Relaxed structures: amorphous Al76Zr15Sr9 oxynitride with 6% N

A learned potential made each cell by melting and quenching, and DFT then relaxed it at 0 K.

A cell of the glass, with its volume free (Al30N4O55Sr4Zr6), relaxed in r2SCAN+rVV10:
99
Lattice="10.498 0 0 0 10.498 0 0 0 10.498" pbc="T T T"
Al 6.847 6.8 0.15
O 5.1 6.916 0.162
Al 3.87 2.829 0.251
O 2.4 6.545 0.701
O 10.248 7.411 0.72
Sr 3.876 8.897 0.686
O 3.372 1.149 0.82
O 8.315 3.152 0.898
Al 4.015 5.724 0.906
O 5.544 2.657 1.006
O 7.579 0.588 1.136
O 2.464 3.575 1.097
O 6.987 5.278 1.088
O 7.404 8.262 1.198
Zr 9.517 1.585 1.641
Al 9.197 8.635 1.595
Al 1.003 6.706 1.762
Al 6.343 1.491 2.014
Al 7.595 4.086 2.229
O 10.068 10.111 2.21
O 2.535 9.888 2.519
Al 3.417 0.863 2.556
O 3.956 5.322 2.585
O 5.151 0.519 2.82
O 0.788 5.236 2.778
O 5.124 8.249 2.845
Zr 2.511 3.976 3.066
O 8.857 7.78 3.126
O 0.92 7.873 3.14
Al 6.972 7.894 3.101
O 7.123 2.568 3.182
O 10.272 2.57 3.227
Al 0.99 9.669 3.177
O 8.589 4.767 3.418
O 2.947 2.129 3.563
Al 5.213 9.637 3.929
Al 10.213 4.38 4.023
O 6.749 6.518 4.183
Sr 3.27 7.221 4.314
Al 10.076 7.471 4.439
N 6.809 9.105 4.605
O 8.688 1.055 4.821
O 0.841 10.404 4.775
O 3.36 4.647 4.901
Al 7.458 2.504 4.979
O 1.035 3.611 5.029
Al 7.877 5.387 4.975
O 3.865 9.778 4.994
O 9.831 5.842 5.186
O 6.525 4.09 5.283
Zr 0.048 1.693 5.367
O 8.911 3.462 5.633
O 9.344 8.639 5.62
Al 4.946 4.73 5.689
O 1.081 7.55 5.654
Al 6.35 7.505 5.76
O 4.908 6.477 6.076
Zr 7.869 10.021 6.064
Al 3.14 0.261 6.213
O 6.707 1.447 6.233
Al 2.424 3.826 6.208
O 2.655 1.984 6.433
Al 0.405 9.144 6.406
O 7.605 6.408 6.48
Al 0.493 6.347 6.927
O 9.897 0.13 7.016
O 1.916 9.845 7.043
O 4.187 3.843 7.081
O 6.32 8.753 7.127
O 1.753 5.114 7.31
Al 9.251 3.667 7.356
O 4.387 0.447 7.53
O 0.095 2.537 7.494
Al 6.814 1.71 7.946
Al 3.954 2.208 7.853
O 9.604 5.313 7.901
Al 8.022 6.149 8.111
N 0.453 7.856 8.155
Al 5.086 9.427 8.208
Sr 4.19 6.052 8.37
O 3.687 8.374 8.502
Al 2.01 8.866 8.487
O 7.652 0.259 8.556
N 8.153 2.837 8.555
Zr 9.585 1.154 8.772
O 5.495 2.379 8.851
O 6.672 5.419 8.946
O 2.812 2.327 9.233
O 8.2 7.294 9.411
Sr 1.086 4.153 9.649
Al 9.839 8.034 9.579
O 5.735 9.635 9.824
O 1.796 9.879 9.868
Zr 6.681 3.717 10.02
O 4.429 4.447 10.197
O 9.179 9.573 10.22
Al 1.94 1.051 10.25
Al 7.382 9.893 10.272
N 0.21 1.718 10.469

A cell of the glass, with its volume free (Al31N3O57Sr3Zr6), relaxed in r2SCAN+rVV10:
100
Lattice="10.4676 0 0 0 10.4676 0 0 0 10.4676" pbc="T T T"
O 9.127 3.282 0.045
O 4.454 0.979 0.073
O 4.203 7.967 0.249
O 7.15 1.782 0.304
O 6.45 6.695 0.341
O 9.481 6.175 0.389
O 1.765 6.832 0.624
O 6.28 9.577 0.608
Al 2.808 0.803 0.702
Al 0.112 7.59 0.774
Al 5.493 5.106 0.966
O 4.818 3.44 1.165
O 2.139 4.359 1.231
O 2.453 9.641 1.198
O 8.897 8.282 1.404
O 7.186 4.545 1.47
Al 7.886 2.948 1.563
Al 6.652 0.302 1.892
Zr 8.002 6.401 1.903
Zr 5.049 8.08 2.046
Al 3.319 3.486 2.106
N 2.855 1.731 2.374
N 4.899 6.015 2.461
O 0.517 8.101 2.501
O 6.559 1.972 2.623
O 8.21 0.016 2.783
Al 9.5 9.201 2.836
Al 1.844 9.256 2.801
Sr 1.625 6.046 2.928
O 5.236 10.098 2.871
O 0.352 0.013 2.969
O 8.977 2.721 3.053
O 9.281 5.623 3.24
O 3.251 8.105 3.221
O 6.933 7.626 3.271
Al 4.004 0.707 3.462
Zr 1.227 1.596 3.829
O 3.316 4.285 3.85
O 0.793 3.739 3.963
Al 9.531 4.118 4.04
Al 8.614 1.21 4.054
O 2.639 10.299 4.189
Al 6.242 2.379 4.294
Zr 4.956 5.448 4.332
O 6.384 4.094 4.519
O 9.121 8.751 4.6
O 4.697 1.659 4.794
Al 7.546 7.906 4.918
Al 3.219 8.45 5.011
O 10.047 1.348 5.198
Al 2.087 4.054 5.175
O 1.501 8.2 5.251
N 7.387 1.49 5.356
O 2.261 2.339 5.44
O 4.461 7.117 5.384
O 9.304 4.07 5.843
O 7.822 6.45 5.841
O 6.468 8.823 5.997
Al 3.824 2.229 6.226
O 1.819 5.308 6.258
Zr 10.401 8.791 6.287
O 3.832 9.176 6.53
O 4.374 3.827 6.626
Al 9.671 2.406 6.656
Al 9.098 5.715 6.743
Zr 7.184 0.148 6.898
Al 5.171 7.859 6.928
Sr 6.885 3.913 7.009
O 10.341 6.933 7.126
O 8.79 9.511 7.351
O 3.216 1.38 7.625
O 1.071 9.999 7.605
Al 2.855 10.114 7.62
O 0.508 2.535 7.733
Al 1.391 6.111 7.738
O 8.341 2.007 7.811
O 5.212 6.143 7.842
O 8.606 5.105 8.292
O 6.018 0.49 8.439
Al 4.391 4.543 8.372
Al 1.983 2.391 8.566
O 5.679 8.426 8.621
O 2.574 7.008 8.655
O 5.688 3.496 9.025
O 2.856 3.846 8.959
O 0.768 5.174 9.142
O 3.304 9.616 9.197
Al 0.465 10.386 9.317
Al 5.132 6.956 9.514
Al 8.556 1.86 9.571
Sr 8.063 8.591 9.599
Al 5.099 9.913 9.635
Al 9.606 4.822 9.703
O 9.34 0.35 9.801
O 1.615 1.224 9.897
O 0.607 8.742 9.954
O 4.257 5.48 10.093
Al 2.483 8.233 10.106
Al 2.324 5.278 10.192
Al 5.472 2.381 10.319

A cell of the glass, with its volume free (Al30N4O55Sr4Zr6), relaxed in r2SCAN+rVV10:
99
Lattice="10.6598 0 0 0 10.6598 0 0 0 10.6598" pbc="T T T"
O 4.536 10.461 0.036
O 2.004 1.018 0.126
Al 3.841 1.457 0.271
O 8.383 1.118 0.358
O 10.576 2.791 0.358
O 4.749 7.531 0.357
Al 0.273 5.873 0.459
O 8.3 9.053 0.508
Al 1.604 3.092 0.599
O 5.467 2.124 0.688
O 5.541 4.883 0.778
Al 1.102 10.216 0.827
O 7.612 3.369 0.979
O 7.22 6.594 1.029
Al 4.08 9.083 0.962
Al 9.186 2.503 1.285
O 1.385 4.768 1.376
Al 8.524 7.623 1.415
O 2.39 9.165 1.392
Al 8.659 10.415 1.508
O 3.077 2.477 1.644
O 10.15 6.963 1.593
Al 5.498 6.457 1.67
Al 5.919 3.494 1.769
N 10.403 10.527 1.997
O 4.922 9.336 2.453
O 4.009 5.95 2.653
O 7.524 0.258 2.806
Al 2.394 5.188 2.75
O 9.207 2.518 3.029
O 8.408 8.055 3.074
Al 5.855 10.468 3.333
Al 3.126 2.099 3.407
O 1.579 6.512 3.464
N 5.761 3.813 3.559
O 6.135 6.73 3.603
Zr 10.479 7.471 3.632
Al 0.498 10.579 3.632
O 4.781 1.236 3.846
O 2.612 3.775 3.848
Sr 3.163 8.26 3.817
Al 8.611 1.158 3.944
O 1.832 1.044 4.022
Al 5.028 5.403 4.097
O 0.956 9.005 4.207
Al 7.322 7.882 4.464
Al 5.804 2.479 4.741
O 6.335 9.426 4.669
N 9.962 0.443 4.983
O 7.386 1.756 5.044
Sr 8.965 4.095 4.964
O 10.168 6.1 5.031
O 9.123 8.253 5.331
O 3.823 5.433 5.447
Al 2.415 4.076 5.649
O 0.618 3.522 5.711
Zr 0.841 1.63 5.976
O 2.966 2.413 6.139
O 3.965 8.031 6.148
Al 9.374 9.773 6.124
O 6.863 7.464 6.2
O 5.664 2.67 6.542
O 7.168 4.716 6.502
Al 10.236 7.211 6.48
Zr 5.568 9.076 6.548
Al 3.06 6.554 6.704
O 1.408 7.317 6.792
O 7.868 10.273 6.924
O 4.881 0.285 7.094
Zr 7.413 1.577 7.201
O 9.215 2.242 7.186
O 2.164 4.938 7.206
Al 7.548 6.26 7.272
Al 4.167 2.095 7.406
O 10.32 8.94 7.435
O 9.26 6.281 7.597
Al 6.069 4.23 7.812
O 1.066 1.187 7.854
O 4.428 3.791 8.252
Sr 10.555 3.989 8.413
O 3.607 6.532 8.518
Zr 1.388 8.272 8.636
O 5.563 8.78 8.615
Al 3.065 4.769 8.713
N 6.421 5.951 8.739
O 2.938 9.601 8.683
Al 4.837 10.464 8.922
O 6.54 0.754 9.041
O 3.705 1.393 9.019
O 7.123 3.254 8.999
Al 2.005 0.438 9.089
Sr 8.882 10.006 9.16
Al 5.124 7.181 9.272
O 2.107 3.792 9.734
O 1.062 6.766 9.836
O 0.611 9.839 9.804
Al 6.921 1.954 10.312
Zr 7.463 5.072 10.359
O 9.443 5.225 10.359

A cell of the glass, with its volume free (Al31N3O57Sr3Zr6), relaxed in r2SCAN+rVV10:
100
Lattice="10.6126 0 0 0 10.6126 0 0 0 10.6126" pbc="T T T"
O 3.42 5.591 0.015
O 3.367 8.583 0.142
O 7.911 2.101 0.25
O 5.951 9.361 0.286
O 9.186 4.59 0.453
O 8.646 7.423 0.712
O 10.367 9.6 0.764
N 4.546 0.867 0.902
O 1.67 3.022 0.886
Al 9.82 6.122 0.877
Zr 6.043 2.304 1.018
O 5.609 6.475 1.034
Al 8.636 3.252 1.346
O 4.322 3.633 1.288
O 2.054 0.096 1.353
Al 4.257 5.517 1.72
Al 2.915 9.132 1.718
Al 5.527 10.145 1.839
Zr 3.036 1.9 1.99
Al 0.745 3.833 2.11
O 0.339 5.537 2.09
O 7.171 3.671 2.236
O 9.94 2.774 2.439
O 6.647 0.733 2.462
Al 0.059 9.286 2.502
O 1.651 8.405 2.687
O 2.896 6.131 2.808
O 4.273 9.365 2.778
Al 1.168 6.688 3.147
O 1.926 3.427 3.305
O 10.048 7.739 3.265
O 5.074 5.277 3.369
O 0.212 0.079 3.508
Al 6.624 4.582 3.611
O 7.638 9.168 3.735
O 3.787 1.62 3.828
Al 10.084 1.6 3.8
Al 7.248 0.203 4.018
O 7.628 6.046 4.018
Al 8.471 7.711 4.052
Al 3.728 5.752 4.372
O 8.484 1.383 4.512
O 1.141 5.724 4.73
Sr 2.707 10.008 4.652
O 6.288 3.276 4.821
O 0.29 2.543 5.038
Al 1.623 3.923 4.977
Al 4.931 2.1 5.081
O 5.926 0.545 5.17
O 3.519 7.171 5.435
O 3.389 4.378 5.45
Al 7.711 5.996 5.801
O 8.571 7.52 5.89
O 8.556 4.532 6.1
O 1.122 8.795 6.089
Zr 7.962 2.62 6.155
Zr 1.44 6.917 6.441
O 6.105 6.192 6.556
Al 0.522 2.191 6.752
O 1.578 3.598 6.82
O 4.021 9.786 6.761
N 4.28 2.048 6.86
O 6.491 8.947 6.927
O 9.342 10.048 6.924
Al 5.771 10.556 6.882
O 1.496 0.707 7.018
Zr 4.675 7.782 7.025
Al 3.333 3.637 7.224
Al 8.253 8.714 7.194
Al 0.415 9.852 7.285
O 7.04 1.161 7.415
O 9.555 2.335 7.455
O 6.747 3.558 7.62
O 10.597 6.368 7.64
Al 3.282 0.63 7.766
Al 6.05 5.119 7.992
Al 5.714 2.161 8.196
O 4.364 4.747 8.23
N 2.583 6.967 8.2
O 5.115 0.39 8.647
Sr 9.096 4.541 8.603
O 2.907 2.912 9.047
Al 1.093 6.125 9.021
O 5.1 7.605 8.978
O 8.386 8.533 8.988
O 0.35 9.443 9.013
O 7.102 5.857 9.15
Sr 8.781 0.63 9.166
O 2.759 0.004 9.341
O 0.754 4.476 9.385
O 0.411 1.446 9.751
Al 1.321 2.917 9.798
O 5.506 2.97 9.763
Al 3.575 7.137 9.754
Al 4.023 4.004 9.944
Al 9.829 8.418 10.095
Al 4.389 10.211 10.106
O 0.272 6.972 10.328
Al 1.172 10.532 10.285
Zr 6.771 7.429 10.424

A cell of the glass, with its volume free (Al30N4O55Sr4Zr6), relaxed in r2SCAN+rVV10:
99
Lattice="10.5202 0 0 0 10.5202 0 0 0 10.5202" pbc="T T T"
O 2.904 0.385 0.062
Sr 7.351 1.96 0.25
Zr 5.855 5.419 0.307
O 5.69 7.627 0.412
O 9.358 0.149 0.55
O 7.946 5.862 0.531
O 3.561 5.84 0.645
Al 3.068 9.244 0.575
Zr 9.867 4.379 0.929
O 10.197 6.569 0.861
Sr 0.899 1.304 1.134
Al 0.261 8.198 1.059
O 6.998 9.614 1.18
O 5.615 4.032 1.692
O 1.924 8.222 1.668
O 0.907 3.612 1.896
O 8.506 3.518 2.04
Al 8.588 6.911 1.957
O 4.151 9.333 2.021
Al 5.842 8.582 2.124
Al 8.53 10.259 2.051
O 9.474 8.594 2.267
Zr 3.002 6.368 2.423
O 7.503 1.145 2.651
O 6.978 7.167 2.671
O 3.246 4.376 2.969
O 9.801 0.863 3.223
Al 4.791 3.586 3.157
O 1.885 0.129 3.337
O 1.271 5.926 3.288
O 4.588 7.133 3.316
Al 8.85 2.424 3.368
O 9.267 6.209 3.441
Al 1.425 4.134 3.508
Al 3.122 9.448 3.515
O 6.294 9.587 3.667
Al 6.053 6.425 3.95
Al 6.468 0.909 4.082
O 5.03 2.052 4.135
O 10.093 3.612 4.216
O 5.668 4.722 4.292
Zr 0.276 7.487 4.261
Al 0.488 0.286 4.399
O 2.259 8.175 4.521
O 7.638 2.42 4.751
Al 9.525 5.14 4.834
O 2.07 3.949 5.102
O 10.295 9.276 5.123
O 4.087 9.692 5.064
Al 6.803 3.842 5.335
Al 5.837 9.062 5.284
O 6.178 7.275 5.506
O 7.921 5.209 5.567
N 0.62 1.255 5.903
N 10.488 6.366 5.912
N 6.326 0.135 6.091
Al 1.43 2.838 6.245
Al 2.848 8.812 6.205
Zr 4.33 1.167 6.3
Sr 3.842 5.104 6.421
Sr 8.662 1.019 6.551
Al 7.563 6.729 6.563
O 8.286 8.261 6.62
O 6.003 3.797 6.849
O 3.869 7.627 6.949
Al 9.999 8.409 6.873
O 3.08 2.63 7.002
O 2.817 10.49 7.122
O 1.33 8.635 7.196
O 0.529 3.89 7.345
Al 1.019 0.25 7.396
Al 0.328 5.621 7.706
O 9.955 10.003 7.894
O 8.508 2.931 7.969
Al 6.21 10.419 7.976
Al 7.189 4.105 8.128
O 7.642 5.904 8.146
N 4.959 1.175 8.254
O 10.193 7.22 8.348
O 1 1.582 8.642
O 1.89 6.08 8.579
Al 4.426 7.651 8.61
O 5.762 8.798 8.609
Al 10.147 3.103 8.693
Al 1.404 7.881 8.846
O 4.637 5.889 8.896
Zr 3.133 1.73 9.04
O 7.579 10.471 9.092
O 9.907 4.951 9.254
Al 8.879 6.484 9.483
Al 9.299 9.76 9.545
Al 3.099 5.253 9.593
O 3.058 8.272 9.588
O 2.983 3.548 9.729
O 6.489 3.943 9.689
O 8.427 8.181 9.88
O 0.532 8.963 10.039
Al 6.803 8.828 10.103
O 9.833 2.712 10.374

A cell of the glass, with its volume free (Al31N3O58Sr4Zr6), relaxed in r2SCAN+rVV10:
102
Lattice="10.7023 0 0 0 10.7023 0 0 0 10.7023" pbc="T T T"
Al 9.383 4.151 0.01
O 8.285 9.76 0.145
Al 3.546 10.11 0.129
O 2.694 8.496 0.187
O 5.998 7.715 0.35
O 7.511 4.487 0.422
Al 5.767 1.396 0.5
Al 1.189 1.702 0.544
N 2.446 5.297 0.505
O 10.524 2.952 0.732
O 5.244 10.366 0.701
Sr 4.874 5.517 0.914
Al 6.676 9.236 0.874
O 2.464 0.422 1.049
Al 9.795 10.311 0.978
O 10.663 8.812 1.221
O 9.729 5.143 1.58
Al 1.597 8.36 1.636
O 5.968 1.818 2.133
Al 7.827 5.016 2.115
Al 2.137 5.519 2.263
O 9.717 0.614 2.354
O 8.128 6.747 2.355
O 1.34 1.887 2.54
O 1.021 6.892 2.524
O 7.205 9.445 2.497
Zr 10.351 3.4 2.798
O 2.576 9.185 2.808
Al 2.152 0.207 2.854
O 8.191 3.46 2.918
Al 9.943 6.613 2.852
O 6.19 4.891 2.976
O 3.641 6.07 3.024
O 1.59 4.167 3.202
Al 6.347 3.055 3.266
Al 7.629 8.053 3.417
O 4.338 3.402 3.631
Al 2.692 2.737 3.672
Sr 5.478 10.479 3.826
O 3.351 0.993 3.885
Al 10.144 0.646 4.004
Al 4.681 5.064 4.019
O 9.393 8.012 3.986
O 9.961 5.287 4.055
O 6.091 7.923 4.273
O 1.019 10.654 4.383
O 9.884 2.291 4.545
Sr 2.851 7.642 4.742
O 6.722 2.382 4.884
O 9.225 10.491 5.192
O 2.21 2.662 5.421
Al 10.011 8.868 5.397
Al 8.446 2.556 5.549
Al 9.197 5.456 5.561
Al 6.032 6.878 5.646
O 7.723 6.339 5.746
N 4.804 5.577 5.761
Zr 2.374 0.608 5.875
O 1.794 5.582 5.931
O 0.772 8.14 5.979
O 3.61 9.69 5.975
O 6.354 10.596 6.234
O 8.905 3.989 6.404
Al 6.128 1.751 6.513
Al 1.961 3.962 6.547
O 8.797 8.746 6.693
Al 8.216 10.49 6.705
O 7.939 1.563 6.904
Al 0.906 6.68 6.94
O 9.88 6.16 7.122
O 6.224 7.86 7.098
O 4.368 1.328 7.181
Al 8.067 7.311 7.215
O 6.011 3.303 7.421
Al 4.813 4.659 7.366
O 1.231 0.625 7.456
Zr 4.852 9.93 7.619
O 0.667 3.769 7.674
O 3.271 3.793 7.86
Al 9.79 4.385 7.973
O 9.19 10.615 8.328
O 1.76 6.543 8.508
O 4.019 8.254 8.583
Al 0.244 10.6 8.72
Al 3.588 1.984 8.894
O 7.915 6.974 8.894
O 0.86 8.963 8.895
O 6.493 9.853 8.864
N 5.439 5.322 9.018
O 8.693 3.555 9.079
Zr 5.898 7.28 9.095
O 3.652 0.148 9.225
Al 2.351 8.078 9.166
Zr 6.691 3.56 9.349
Al 7.86 0.08 9.454
Zr 1.777 4.568 9.55
O 10.434 5.13 9.636
O 2.14 2.48 9.906
Sr 9.905 7.472 10.02
O 4.906 2.511 10.075
O 7.214 1.542 10.164
O 0.074 0.486 10.43
